Relaxed structures: GaAs/In0.25Al0.125Ga0.625As0.875Sb0.125 on In0.125Al0.875As(001)

Each layer is strained to the substrate's lattice, and an alloy is one quasirandom cell.

Bulk In0.25Al0.125Ga0.625As0.875Sb0.125, strained in its (001) plane (2 Al, 14 As, 10 Ga, 4 In and 2 Sb atoms), relaxed in r2SCAN+rVV10:
32
Lattice="8.0865 0 0 0 8.0865 0 0 0 11.8342" pbc="T T T"
In 7.982 0.022 0.657
Ga 4.15 0.121 0.774
In 8.074 4.017 0.759
Ga 4.058 3.937 0.868
Sb 2.091 0.003 2.292
As 5.994 0.029 2.331
As 2.089 4.019 2.34
As 5.999 4.015 2.353
Ga 6.037 2.012 3.749
Ga 6.011 6.075 3.734
Ga 2.05 2.077 3.819
Al 2.058 5.976 3.816
As 8.059 1.942 5.107
As 8.065 6.144 5.127
As 4.075 2.033 5.22
As 4.056 6.048 5.251
Ga 4.064 0.017 6.633
Al 8.066 0.029 6.612
In 8.058 4.017 6.639
Ga 4.086 4.021 6.652
As 2.023 0.119 7.993
As 6.062 0.02 8.087
As 2.128 3.938 8.084
As 5.973 4.029 8.169
In 1.995 6.095 9.499
Ga 6.064 6.069 9.492
Ga 2.085 2.009 9.577
Ga 6.022 2.024 9.569
As 0.001 2.047 10.881
As 7.971 6.036 10.962
As 4.069 2.035 11.102
Sb 4.129 6.06 11.2

A superlattice of the two layers (3 Al, 45 As, 39 Ga, 6 In and 3 Sb atoms), relaxed in r2SCAN:
96
Lattice="8.0865 0 0 0 8.0865 0 0 0 34.5167" pbc="T T T"
Ga 8.084 8.071 0.643
Ga 4.064 4.044 0.712
Ga 8.059 4.056 0.69
Ga 4.041 8.082 0.679
As 6.067 4.046 2.114
As 2.014 4.051 2.072
As 2.012 8.077 2.064
As 6.07 8.079 2.067
Ga 2.016 2.02 3.461
Ga 6.069 2.01 3.48
Ga 2.019 6.065 3.478
Ga 6.065 6.073 3.492
As 0.004 2.018 4.874
As 4.039 2.017 4.869
As 0.002 6.067 4.881
As 4.039 6.068 4.881
Ga 0.003 0.001 6.275
Ga 4.042 0.002 6.278
Ga 0.001 4.041 6.272
Ga 4.043 4.04 6.275
As 2.018 0.001 7.673
As 6.07 0.001 7.673
As 2.018 4.042 7.675
As 6.07 4.042 7.675
Ga 2.017 2.018 9.072
Ga 6.073 2.02 9.076
Ga 2.018 6.068 9.071
Ga 6.073 6.066 9.075
As 0.005 2.016 10.489
As 4.043 2.017 10.453
As 0.006 6.071 10.487
As 4.043 6.069 10.454
Ga 4.038 4.042 11.833
Ga 0.002 0 11.908
Ga 4.048 0.001 11.854
Ga 0.014 4.044 11.88
As 6.043 4.043 13.226
As 2.055 0.003 13.284
As 6.04 0.001 13.285
As 2.054 4.042 13.268
Ga 6.028 6.034 14.649
Ga 2.07 2.027 14.683
Ga 6.035 2.054 14.65
Ga 2.071 6.06 14.675
As 8.08 2.055 15.973
As 8.08 6.034 15.959
As 4.072 2.055 16.146
As 4.065 6.034 16.138
Ga 4.128 8.083 17.493
In 7.999 8.082 17.517
In 0.01 4.052 17.628
Ga 4.05 4.05 17.632
As 5.977 4.059 19.141
Sb 2.125 8.068 19.102
As 5.953 8.073 19.098
As 2.121 4.051 19.163
Ga 6.007 2.008 20.49
Ga 2.077 2.08 20.598
Ga 6.006 6.08 20.551
Al 2.061 5.983 20.65
As 8.05 1.94 21.849
As 8.06 6.147 21.936
As 4.083 2.034 22.015
As 4.059 6.051 22.072
Ga 4.065 0.024 23.434
Al 8.06 0.044 23.39
In 8.052 4.001 23.421
Ga 4.088 4.018 23.453
As 2.015 0.125 24.776
As 6.065 0.024 24.876
As 2.122 3.937 24.873
As 5.974 4.025 24.966
In 1.996 6.101 26.287
Ga 6.062 6.074 26.282
Ga 2.079 2.006 26.363
Ga 6.017 2.019 26.361
As 8.084 2.042 27.662
As 7.969 6.039 27.746
As 4.063 2.021 27.891
Sb 4.129 6.076 27.998
In 7.981 0.024 29.274
Ga 4.149 0.129 29.433
In 8.067 4.012 29.365
Ga 4.057 3.93 29.47
Sb 2.066 0.009 30.935
As 2.086 4.01 30.929
As 6.016 0.042 30.976
As 5.995 4.001 30.957
Ga 6.021 6.056 32.329
Ga 6.055 2.029 32.404
Ga 2.02 2.098 32.444
Al 2.043 5.95 32.409
As 8.06 6.038 33.743
As 4.048 2.037 33.827
As 8.071 2.045 33.809
As 4.052 6.044 33.807
